Relaxed structures from a DFT study of Re on Si's site in GeSi3 (P-4m2)

They can include metastable forms and reference structures, such as a clean host or a free molecule. Learned potentials proposed many of the starting structures, and made any amorphous part.

A periodic cell (Ge24ReSi71, atomic moments summing to 0.8 μB), relaxed in r2SCAN:
96
Lattice="7.7711 0 -10.9852 3.8855 11.6566 -5.4926 7.7711 3.8855 10.9852" pbc="T T T"
Si 9.717 9.713 -13.733
Si 9.716 7.771 -12.389
Si 13.602 11.637 -12.405
Si 9.718 11.651 -12.386
Ge 11.659 7.773 -10.985
Ge 11.659 11.654 -10.981
Si 7.753 1.946 -9.573
Si 7.766 5.828 -9.592
Si 11.662 5.826 -9.591
Si 7.77 9.713 -9.588
Si 11.658 9.711 -9.576
Si 15.541 13.599 -9.584
Si 9.714 5.848 -8.265
Re 9.713 1.944 -8.239
Si 5.831 5.829 -8.238
Si 5.83 9.712 -8.242
Si 9.711 9.712 -8.245
Si 13.601 9.715 -8.237
Si 5.832 3.89 -6.893
Si 9.716 3.907 -6.911
Si 5.829 7.771 -6.896
Si 9.714 7.774 -6.896
Si 13.601 7.77 -6.897
Si 5.826 11.655 -6.902
Si 9.717 11.656 -6.907
Si 13.598 11.659 -6.897
Ge 3.887 3.886 -5.495
Ge 7.772 3.888 -5.487
Ge 11.657 3.89 -5.485
Ge 7.773 7.767 -5.494
Ge 11.657 7.769 -5.495
Ge 7.77 11.653 -5.503
Ge 11.653 11.657 -5.497
Ge 15.543 11.656 -5.496
Si 3.885 1.943 -4.095
Si 7.771 1.942 -4.091
Si 3.883 5.828 -4.094
Si 7.773 5.833 -4.084
Si 11.661 5.834 -4.082
Si 3.881 9.717 -4.102
Si 7.778 9.712 -4.098
Si 11.654 9.713 -4.096
Si 15.544 9.714 -4.093
Si 11.663 13.6 -4.096
Si 15.545 13.596 -4.091
Si 5.828 1.944 -2.753
Si 5.825 5.831 -2.752
Si 5.828 9.697 -2.772
Si 13.599 9.719 -2.755
Si 1.946 1.943 -2.747
Si 9.714 1.942 -2.75
Si 1.943 5.83 -2.748
Si 9.716 5.829 -2.744
Si 13.607 5.831 -2.747
Si 9.715 9.715 -2.748
Si 9.733 13.6 -2.729
Si 13.602 13.602 -2.747
Si 1.945 3.886 -1.408
Si 5.833 3.889 -1.413
Si 9.717 3.883 -1.405
Si 13.593 3.882 -1.415
Si 5.828 7.769 -1.405
Si 9.715 7.773 -1.405
Si 13.595 7.777 -1.413
Si 9.713 11.653 -1.4
Si 13.599 11.658 -1.408
Ge 3.889 3.884 -0.01
Ge 7.771 3.887 -0.004
Ge 11.659 3.883 -0.001
Ge 7.771 7.773 -0.003
Ge 11.658 7.77 -0.001
Ge 15.542 7.775 -0.013
Ge 7.772 11.654 0.006
Ge 11.659 11.652 -0.002
Ge 15.541 11.658 -0.006
Si 3.904 1.939 1.414
Si 7.769 5.829 1.399
Si 11.651 5.826 1.4
Si 7.774 9.707 1.409
Si 11.66 9.711 1.403
Si 11.657 13.595 1.4
Si 5.828 5.829 2.745
Si 9.71 5.83 2.746
Si 9.719 9.712 2.747
Si 9.713 13.595 2.739
Si 13.583 5.828 2.764
Si 5.826 3.89 4.094
Si 9.713 3.887 4.089
Si 9.713 7.77 4.091
Si 9.715 11.656 4.086
Ge 7.771 3.883 5.492
Ge 11.658 3.886 5.489
Ge 7.771 7.77 5.493
Ge 11.656 11.656 5.49
Si 7.776 5.826 6.893
Ge 7.767 3.888 10.973

A periodic cell (Ge12ReSi35, charge +1, net moment 2 μB), relaxed in HSE06:
48
Lattice="-3.8855 -7.7711 -5.4926 3.8855 -7.7711 5.4926 -7.7711 3.8855 5.4926" pbc="T T T"
Si -5.846 -5.831 -2.73
Re -1.941 -5.812 -2.696
Si -1.943 -11.663 -1.397
Si -5.83 -7.776 -1.41
Si -1.952 -7.829 -1.387
Si -5.835 -3.878 -1.406
Si -1.948 -3.809 -1.371
Ge -3.884 -11.657 0.002
Ge -3.911 -7.773 0.017
Ge -7.785 -3.9 -0.012
Ge -3.91 -3.886 0.016
Si -0.016 -13.601 1.407
Si -3.892 -9.726 1.407
Si -0.008 -9.716 1.405
Si -7.755 -5.833 1.385
Si -3.881 -5.829 1.405
Si -0.005 -5.825 1.399
Si -7.76 -1.942 1.396
Si -3.889 -1.935 1.406
Si -0.004 -1.933 1.406
Si -5.838 -9.717 2.746
Si -1.947 -9.707 2.749
Si -9.702 -5.845 2.706
Si -5.827 -5.827 2.744
Si -1.94 -5.822 2.747
Si -1.94 -1.947 2.749
Si -5.824 -1.946 2.771
Si -5.835 -11.659 4.079
Si -5.828 -7.773 4.077
Si -1.935 -7.768 4.086
Si 1.935 -7.756 4.096
Si -5.825 -3.895 4.093
Si -1.938 -3.886 4.088
Si -5.82 0.006 4.086
Ge -3.891 -7.755 5.479
Ge -0.002 -7.773 5.498
Ge -7.758 -7.748 5.486
Ge -7.763 -3.883 5.496
Ge -3.88 -3.887 5.49
Ge -7.75 0.004 5.492
Ge -3.881 -0.005 5.49
Ge -7.765 3.866 5.483
Si -3.873 -5.828 6.881
Si -0.005 -5.83 6.887
Si -3.889 -1.946 6.886
Si -5.821 -5.804 8.204
Si -1.942 -5.831 8.236
Si -5.83 -1.937 8.228

A periodic cell (Ge12ReSi35, net moment 1 μB), relaxed in HSE06:
48
Lattice="-3.8855 -7.7711 -5.4926 3.8855 -7.7711 5.4926 -7.7711 3.8855 5.4926" pbc="T T T"
Si -5.837 -5.832 -2.744
Re -1.947 -5.825 -2.716
Si -1.943 -11.654 -1.407
Si -5.822 -7.77 -1.406
Si -1.945 -7.791 -1.396
Si -5.826 -3.885 -1.411
Si -1.935 -3.863 -1.39
Ge -0.002 -11.66 -0.003
Ge -3.887 -11.649 -0.003
Ge -7.769 -7.768 -0.004
Ge -3.895 -7.763 0.016
Ge -0.005 -7.792 0.012
Ge -7.769 -3.876 -0.013
Ge -3.889 -3.87 0.007
Si 0.005 -13.618 1.415
Si -3.891 -9.716 1.409
Si 0.003 -9.735 1.407
Si -7.763 -5.818 1.379
Si -3.889 -5.814 1.401
Si 0.002 -5.835 1.394
Si -7.782 -1.934 1.413
Si -3.894 -1.934 1.412
Si -0.002 -1.938 1.408
Si -1.941 -9.708 2.75
Si -9.704 -5.831 2.718
Si -5.833 -5.823 2.743
Si -1.939 -5.822 2.739
Si 1.938 -5.825 2.742
Si -5.836 -9.714 2.751
Si -5.83 -1.942 2.765
Si -1.943 -1.941 2.751
Si -5.829 -11.662 4.082
Si -5.835 -7.765 4.083
Si -1.936 -7.763 4.085
Si 1.941 -7.766 4.091
Si -5.838 -3.89 4.095
Si -1.946 -3.886 4.089
Si -5.828 0.005 4.088
Ge -3.891 -7.766 5.483
Ge 0.001 -7.769 5.5
Ge -3.891 -3.885 5.493
Ge -7.758 0.001 5.499
Ge -7.764 3.863 5.485
Si -3.881 -5.833 6.883
Si -0.003 -5.822 6.886
Si -3.889 -1.94 6.887
Si -5.821 -5.827 8.223
Si -1.943 -5.829 8.234

A periodic cell (Ge12ReSi35, charge -1), relaxed in HSE06:
48
Lattice="-3.8855 -7.7711 -5.4926 3.8855 -7.7711 5.4926 -7.7711 3.8855 5.4926" pbc="T T T"
Si -5.811 -5.835 -2.744
Re -1.928 -5.818 -2.72
Si -1.927 -11.651 -1.403
Si -5.807 -7.767 -1.392
Si -1.927 -7.748 -1.397
Si -5.809 -3.894 -1.4
Si -1.926 -3.897 -1.39
Ge -3.865 -11.661 0.014
Ge -7.758 -7.77 0.005
Ge -3.867 -7.778 0.027
Ge 0.009 -7.782 0.016
Ge -11.648 -3.893 0.006
Ge -7.749 -3.881 0.003
Ge -3.871 -3.884 0.023
Si 0.041 -13.607 1.429
Si -3.883 -9.724 1.421
Si 0.017 -9.728 1.406
Si -7.761 -5.825 1.398
Si -3.874 -5.827 1.416
Si 0.021 -5.825 1.399
Si -7.786 -1.942 1.427
Si -3.877 -1.939 1.419
Si 0.02 -1.933 1.411
Si -9.7 -5.814 2.748
Si -1.916 -5.821 2.75
Si -5.823 -9.725 2.768
Si -1.925 -9.72 2.755
Si -5.82 -5.825 2.754
Si -5.82 -1.938 2.759
Si -1.923 -1.935 2.758
Si -5.818 -11.669 4.104
Si -5.817 -7.768 4.094
Si -1.921 -7.767 4.083
Si 1.959 -7.779 4.093
Si -5.82 -3.883 4.1
Si -1.923 -3.881 4.098
Si -5.821 0.001 4.098
Ge -7.759 -7.773 5.495
Ge -3.863 -7.776 5.49
Ge 0.017 -7.773 5.503
Ge -3.874 -3.891 5.501
Ge -7.758 0.015 5.505
Si -3.878 -5.838 6.891
Si 0.011 -5.835 6.906
Si -3.873 -1.946 6.897
Si -5.816 -5.84 8.24
Si -1.937 -5.832 8.245
Si -5.819 -1.944 8.248

A periodic cell (Ge12ReSi35, charge +3), relaxed in HSE06:
48
Lattice="-3.8855 -7.7711 -5.4926 3.8855 -7.7711 5.4926 -7.7711 3.8855 5.4926" pbc="T T T"
Ge -3.8 -7.702 -5.373
Si -3.384 -5.829 -3.711
Si -5.649 -5.841 -2.751
Si -2.152 -7.909 -1.561
Si -2.141 -3.739 -1.516
Si -5.829 -7.776 -1.434
Si -5.803 -3.888 -1.443
Si -1.893 -11.735 -1.308
Ge -7.749 -3.955 -0.063
Ge -3.947 -7.806 0.037
Ge -3.951 -3.864 0.04
Si -0.108 -1.994 1.345
Si -7.941 -1.944 1.258
Si -3.877 -9.744 1.429
Si -0.029 -9.669 1.356
Si -7.779 -5.853 1.391
Si -3.892 -5.835 1.401
Si -0.036 -5.816 1.416
Si -4.004 -1.917 1.414
Si -1.93 -9.698 2.744
Si -9.761 -6.011 2.657
Si -5.845 -5.838 2.734
Si -1.963 -5.814 2.747
Si -5.821 -9.716 2.756
Si -2.024 -1.965 2.752
Si -5.98 -1.946 2.796
Re -9.096 -1.94 3.272
Si -5.834 -11.65 4.106
Si -5.821 -7.772 4.11
Si -1.899 -7.756 4.079
Si -5.821 -3.909 4.093
Si -1.936 -3.891 4.105
Si -5.822 0.021 4.076
Si 1.99 -7.69 4.195
Ge -3.847 -7.706 5.442
Ge -7.818 -3.789 5.371
Ge -7.816 -0.088 5.356
Ge 0.007 -7.751 5.507
Ge -3.874 -3.883 5.49
Ge 0.013 -3.904 5.501
Ge -3.874 -0.018 5.476
Ge -7.675 -7.848 5.608
Si -3.832 -5.811 6.907
Si 0.116 -5.824 6.919
Si -3.868 -1.947 6.901
Si -1.867 -5.819 8.231
Si -5.816 -5.648 8.167
Si -5.816 -1.943 8.219

A periodic cell (Ge12ReSi35, charge +1, net moment 2 μB), relaxed in DD-RSH-CAM:
48
Lattice="-3.8855 -7.7711 -5.4926 3.8855 -7.7711 5.4926 -7.7711 3.8855 5.4926" pbc="T T T"
Si -5.844 -5.831 -2.731
Re -1.942 -5.811 -2.691
Si -1.942 -11.663 -1.402
Si -5.829 -7.776 -1.415
Si -1.953 -7.83 -1.395
Si -5.835 -3.877 -1.411
Si -1.948 -3.806 -1.377
Ge -3.883 -11.656 0.002
Ge -3.91 -7.773 0.016
Ge -7.785 -3.899 -0.011
Ge -3.909 -3.886 0.015
Si -0.013 -13.601 1.414
Si -3.893 -9.726 1.413
Si -0.008 -9.716 1.409
Si -7.754 -5.833 1.389
Si -3.88 -5.829 1.41
Si -0.005 -5.825 1.403
Si -7.766 -1.942 1.405
Si -3.891 -1.936 1.412
Si -0.005 -1.933 1.411
Si -5.839 -9.717 2.746
Si -1.947 -9.707 2.749
Si -9.702 -5.846 2.704
Si -5.826 -5.827 2.744
Si -1.939 -5.822 2.748
Si -1.941 -1.947 2.749
Si -5.827 -1.947 2.771
Si -5.835 -11.659 4.075
Si -5.828 -7.774 4.073
Si -1.935 -7.767 4.081
Si 1.936 -7.756 4.092
Si -5.825 -3.895 4.088
Si -1.937 -3.886 4.083
Si -5.82 0.007 4.081
Ge -3.891 -7.758 5.48
Ge -0.002 -7.774 5.498
Ge -7.758 -7.75 5.487
Ge -7.764 -3.883 5.495
Ge -3.88 -3.887 5.49
Ge -7.751 0.004 5.491
Ge -3.881 -0.005 5.489
Ge -7.764 3.867 5.484
Si -3.872 -5.829 6.885
Si -0.004 -5.83 6.891
Si -3.89 -1.946 6.891
Si -5.821 -5.803 8.203
Si -1.941 -5.831 8.236
Si -5.83 -1.937 8.227

A periodic cell (Ge12ReSi35, net moment 1 μB), relaxed in DD-RSH-CAM:
48
Lattice="-3.8855 -7.7711 -5.4926 3.8855 -7.7711 5.4926 -7.7711 3.8855 5.4926" pbc="T T T"
Si -5.832 -5.831 -2.748
Re -1.948 -5.824 -2.713
Si -1.943 -11.653 -1.412
Si -5.823 -7.769 -1.414
Si -1.947 -7.785 -1.402
Si -5.827 -3.886 -1.417
Si -1.934 -3.869 -1.394
Ge -0.002 -11.661 -0.001
Ge -3.886 -11.648 -0.002
Ge -7.768 -7.768 -0.005
Ge -3.897 -7.762 0.015
Ge -0.005 -7.793 0.01
Ge -7.768 -3.875 -0.01
Ge -3.889 -3.87 0.006
Si 0.013 -13.621 1.42
Si -3.891 -9.716 1.413
Si 0.005 -9.735 1.413
Si -7.763 -5.819 1.385
Si -3.888 -5.814 1.406
Si 0.001 -5.835 1.398
Si -7.792 -1.933 1.421
Si -3.895 -1.934 1.418
Si -0.001 -1.938 1.413
Si -1.941 -9.708 2.75
Si -9.704 -5.827 2.72
Si -5.833 -5.824 2.743
Si -1.939 -5.822 2.74
Si 1.937 -5.824 2.742
Si -5.837 -9.714 2.751
Si -5.834 -1.942 2.761
Si -1.942 -1.942 2.75
Si -5.828 -11.662 4.078
Si -5.836 -7.766 4.079
Si -1.937 -7.763 4.081
Si 1.941 -7.766 4.086
Si -5.837 -3.889 4.088
Si -1.946 -3.886 4.084
Si -5.827 0.005 4.081
Ge -3.892 -7.765 5.484
Ge 0.001 -7.769 5.501
Ge -3.891 -3.886 5.493
Ge -7.756 0.001 5.498
Ge -7.763 3.862 5.484
Si -3.881 -5.832 6.889
Si -0.003 -5.822 6.892
Si -3.89 -1.94 6.892
Si -5.821 -5.83 8.226
Si -1.943 -5.829 8.235

A periodic cell (Ge12ReSi35, charge -1), relaxed in DD-RSH-CAM:
48
Lattice="-3.8855 -7.7711 -5.4926 3.8855 -7.7711 5.4926 -7.7711 3.8855 5.4926" pbc="T T T"
Si -5.807 -5.834 -2.745
Re -1.93 -5.817 -2.719
Si -1.926 -11.649 -1.409
Si -5.805 -7.766 -1.398
Si -1.927 -7.743 -1.405
Si -5.809 -3.894 -1.405
Si -1.926 -3.902 -1.396
Ge -3.864 -11.66 0.014
Ge -7.757 -7.77 0.004
Ge -3.865 -7.778 0.026
Ge 0.008 -7.783 0.015
Ge -11.648 -3.893 0.007
Ge -7.749 -3.879 0.005
Ge -3.87 -3.883 0.022
Si 0.047 -13.608 1.437
Si -3.884 -9.724 1.427
Si 0.017 -9.729 1.412
Si -7.76 -5.825 1.402
Si -3.873 -5.827 1.42
Si 0.021 -5.824 1.402
Si -7.795 -1.943 1.436
Si -3.879 -1.94 1.425
Si 0.019 -1.932 1.417
Si -9.699 -5.811 2.748
Si -1.916 -5.82 2.749
Si -5.824 -9.725 2.769
Si -1.926 -9.719 2.755
Si -5.82 -5.825 2.754
Si 1.951 -5.829 2.756
Si -5.824 -1.938 2.758
Si -1.923 -1.935 2.758
Si -5.818 -11.669 4.1
Si -5.817 -7.768 4.089
Si -1.921 -7.766 4.079
Si 1.959 -7.781 4.087
Si -5.821 -3.884 4.094
Si -1.922 -3.882 4.093
Si -5.821 0.001 4.091
Ge -7.759 -7.775 5.497
Ge -3.863 -7.779 5.492
Ge 0.017 -7.774 5.504
Ge -3.874 -3.892 5.501
Ge -7.758 0.017 5.503
Si -3.878 -5.839 6.896
Si 0.012 -5.835 6.911
Si -3.875 -1.946 6.902
Si -5.816 -5.844 8.241
Si -1.937 -5.831 8.244

A periodic cell (Ge12ReSi35, charge +3), relaxed in DD-RSH-CAM:
48
Lattice="-3.8855 -7.7711 -5.4926 3.8855 -7.7711 5.4926 -7.7711 3.8855 5.4926" pbc="T T T"
Ge -3.801 -7.696 -5.365
Si -3.37 -5.83 -3.7
Si -5.639 -5.841 -2.758
Si -2.153 -7.906 -1.573
Si -2.141 -3.743 -1.527
Si -5.828 -7.774 -1.442
Si -5.802 -3.892 -1.45
Si -1.889 -11.736 -1.31
Ge -7.748 -3.954 -0.064
Ge -3.871 -11.675 0.009
Ge -3.943 -7.807 0.035
Ge -3.947 -3.862 0.038
Si -0.108 -1.997 1.347
Si -7.948 -1.947 1.264
Si -3.877 -9.743 1.438
Si -0.027 -9.666 1.357
Si -7.781 -5.852 1.397
Si -3.893 -5.834 1.406
Si -0.037 -5.814 1.417
Si -4.007 -1.918 1.421
Si -1.927 -9.7 2.744
Si -9.764 -6.013 2.658
Si -5.846 -5.837 2.735
Si -1.962 -5.813 2.745
Si -5.822 -9.717 2.759
Si -2.023 -1.964 2.75
Si -5.987 -1.945 2.792
Re -9.095 -1.941 3.275
Si -5.838 -11.653 4.104
Si -5.824 -7.77 4.109
Si -1.897 -7.755 4.074
Si -5.825 -3.906 4.09
Si -1.935 -3.89 4.101
Si -5.825 0.02 4.071
Si 1.994 -7.688 4.192
Ge -3.846 -7.709 5.443
Ge -7.828 -3.791 5.369
Ge -7.823 -0.085 5.352
Ge 0.009 -7.751 5.507
Ge -3.875 -3.883 5.489
Ge -3.873 -0.016 5.474
Ge -7.676 -7.856 5.616
Si -3.832 -5.812 6.913
Si 0.12 -5.823 6.927
Si -3.868 -1.946 6.907
Si -1.865 -5.819 8.23
Si -5.817 -5.647 8.168
Si -5.817 -1.942 8.218
